Relaxed crystal structures

La2MoO6 (I41/acd), relaxed in r2SCANh:
{"group": "I4_1/acd", "origin": 2, "cell": {"a": 5.793, "c": 32.078}, "sites": [["La", "16d", 0, 0.25, 0.0385], ["Mo", "8a", 0, 0.25, 0.375], ["O", "16e", 0.2439, 0, 0.25], ["O", "32g", 0.166, 0.0821, 0.8399]]}

ZnMoO4 (P2/c), relaxed in r2SCANh:
{"group": "P2/c", "cell": {"a": 4.67, "b": 5.73, "c": 4.856, "beta": 90.14}, "sites": [["Zn", "2f", 0.5, 0.6889, 0.25], ["Mo", "2e", 0, 0.1901, 0.25], ["O", "4g", 0.2168, 0.8948, 0.4411], ["O", "4g", 0.2545, 0.3762, 0.4053]]}

ZnTiMoO6 (Pbcn), relaxed in r2SCANh:
{"group": "Pbcn", "cell": {"a": 4.622, "b": 16.949, "c": 4.869}, "sites": [["Zn", "4c", 0, 0.0631, 0.25], ["Mo", "4c", 0, 0.3944, 0.25], ["Ti", "4c", 0, 0.7273, 0.25], ["O", "8d", 0.29, 0.1331, 0.4367], ["O", "8d", 0.2564, 0.4578, 0.4034], ["O", "8d", 0.2654, 0.7936, 0.4247]]}

Li2Ti5Mo3O20 (Pnc2), relaxed in r2SCANh:
{"group": "Pnc2", "cell": {"a": 4.876, "b": 4.588, "c": 28.049}, "sites": [["Mo", "2a", 0, 0, 0.036], ["Li", "2b", 0.5, 0, 0.5545], ["Ti", "2a", 0, 0, 0.6324], ["Mo", "2b", 0.5, 0, 0.1665], ["Li", "2a", 0, 0, 0.2426], ["Mo", "2b", 0.5, 0, 0.7654], ["Ti", "2a", 0, 0, 0.8374], ["Ti", "2b", 0.5, 0, 0.3661], ["Ti", "2a", 0, 0, 0.4348], ["Ti", "2b", 0.5, 0, 0.9632], ["O", "4c", 0.6908, 0.1996, 0.0194], ["O", "4c", 0.1436, 0.2635, 0.0763], ["O", "4c", 0.6718, 0.2486, 0.1282], ["O", "4c", 0.1844, 0.2417, 0.1722], ["O", "4c", 0.6451, 0.2365, 0.2243], ["O", "4c", 0.1906, 0.2995, 0.2809], ["O", "4c", 0.6726, 0.2619, 0.3248], ["O", "4c", 0.1708, 0.2294, 0.3773], ["O", "4c", 0.6708, 0.2294, 0.4229], ["O", "4c", 0.174, 0.2605, 0.4754]]}

ZnTi2MoO8 (P2/c), relaxed in r2SCANh:
{"group": "P2/c", "cell": {"a": 4.597, "b": 11.223, "c": 4.872, "beta": 89.92}, "sites": [["Zn", "2e", 0, 0.095, 0.25], ["Mo", "2f", 0.5, 0.8398, 0.25], ["Ti", "2f", 0.5, 0.3436, 0.25], ["Ti", "2e", 0, 0.5864, 0.25], ["O", "4g", 0.2431, 0.0642, 0.9035], ["O", "4g", 0.2898, 0.2014, 0.4364], ["O", "4g", 0.2656, 0.3128, 0.9236], ["O", "4g", 0.2285, 0.4432, 0.4205]]}

HgTiMoO6 (Pbcn), relaxed in r2SCANh:
{"group": "Pbcn", "cell": {"a": 4.867, "b": 17.889, "c": 4.96}, "sites": [["Hg", "4c", 0, 0.0695, 0.25], ["Mo", "4c", 0, 0.3865, 0.25], ["Ti", "4c", 0, 0.7326, 0.25], ["O", "8d", 0.3142, 0.1434, 0.4445], ["O", "8d", 0.2419, 0.4498, 0.3836], ["O", "8d", 0.2586, 0.791, 0.4312]]}

ZnTiMoO6 (P-421m), relaxed in r2SCANh:
{"group": "P-42_1m", "cell": {"a": 4.591, "c": 9.148}, "sites": [["Zn", "2c", 0, 0.5, 0.3988], ["Ti", "2c", 0, 0.5, 0.0701], ["Mo", "2c", 0, 0.5, 0.7338], ["O", "4e", 0.3001, 0.8001, 0.4001], ["O", "4e", 0.2863, 0.7863, 0.7693], ["O", "4e", 0.3031, 0.8031, 0.082]]}

LiNbMoO6 (Pbcn), relaxed in r2SCANh:
{"group": "Pbcn", "cell": {"a": 4.722, "b": 17.453, "c": 4.96}, "sites": [["Li", "4c", 0, 0.0523, 0.25], ["Mo", "4c", 0, 0.3996, 0.25], ["Nb", "4c", 0, 0.7183, 0.25], ["O", "8d", 0.3008, 0.1337, 0.4411], ["O", "8d", 0.2482, 0.4576, 0.3977], ["O", "8d", 0.2592, 0.7908, 0.4223]]}

Zn3Ti4Mo3O20 (P2/c), relaxed in r2SCANh:
{"group": "P2/c", "cell": {"a": 4.612, "b": 28.172, "c": 4.87, "beta": 90.03}, "sites": [["Zn", "2e", 0, 0.0379, 0.25], ["Mo", "2f", 0.5, 0.9364, 0.25], ["Ti", "2f", 0.5, 0.1368, 0.25], ["Ti", "2e", 0, 0.8357, 0.25], ["Mo", "2e", 0, 0.2375, 0.25], ["Zn", "2f", 0.5, 0.7368, 0.25], ["Zn", "2f", 0.5, 0.339, 0.25], ["Mo", "2e", 0, 0.6352, 0.25], ["Ti", "2e", 0, 0.4379, 0.25], ["Ti", "2f", 0.5, 0.5344, 0.25], ["O", "4g", 0.2436, 0.0255, 0.9034], ["O", "4g", 0.2896, 0.0802, 0.4366], ["O", "4g", 0.2653, 0.1243, 0.9245], ["O", "4g", 0.2347, 0.1768, 0.4246], ["O", "4g", 0.2104, 0.221, 0.9367], ["O", "4g", 0.2565, 0.2757, 0.4035], ["O", "4g", 0.2568, 0.3266, 0.9034], ["O", "4g", 0.2097, 0.3812, 0.4362], ["O", "4g", 0.2342, 0.4255, 0.9236], ["O", "4g", 0.2718, 0.4774, 0.4206]]}
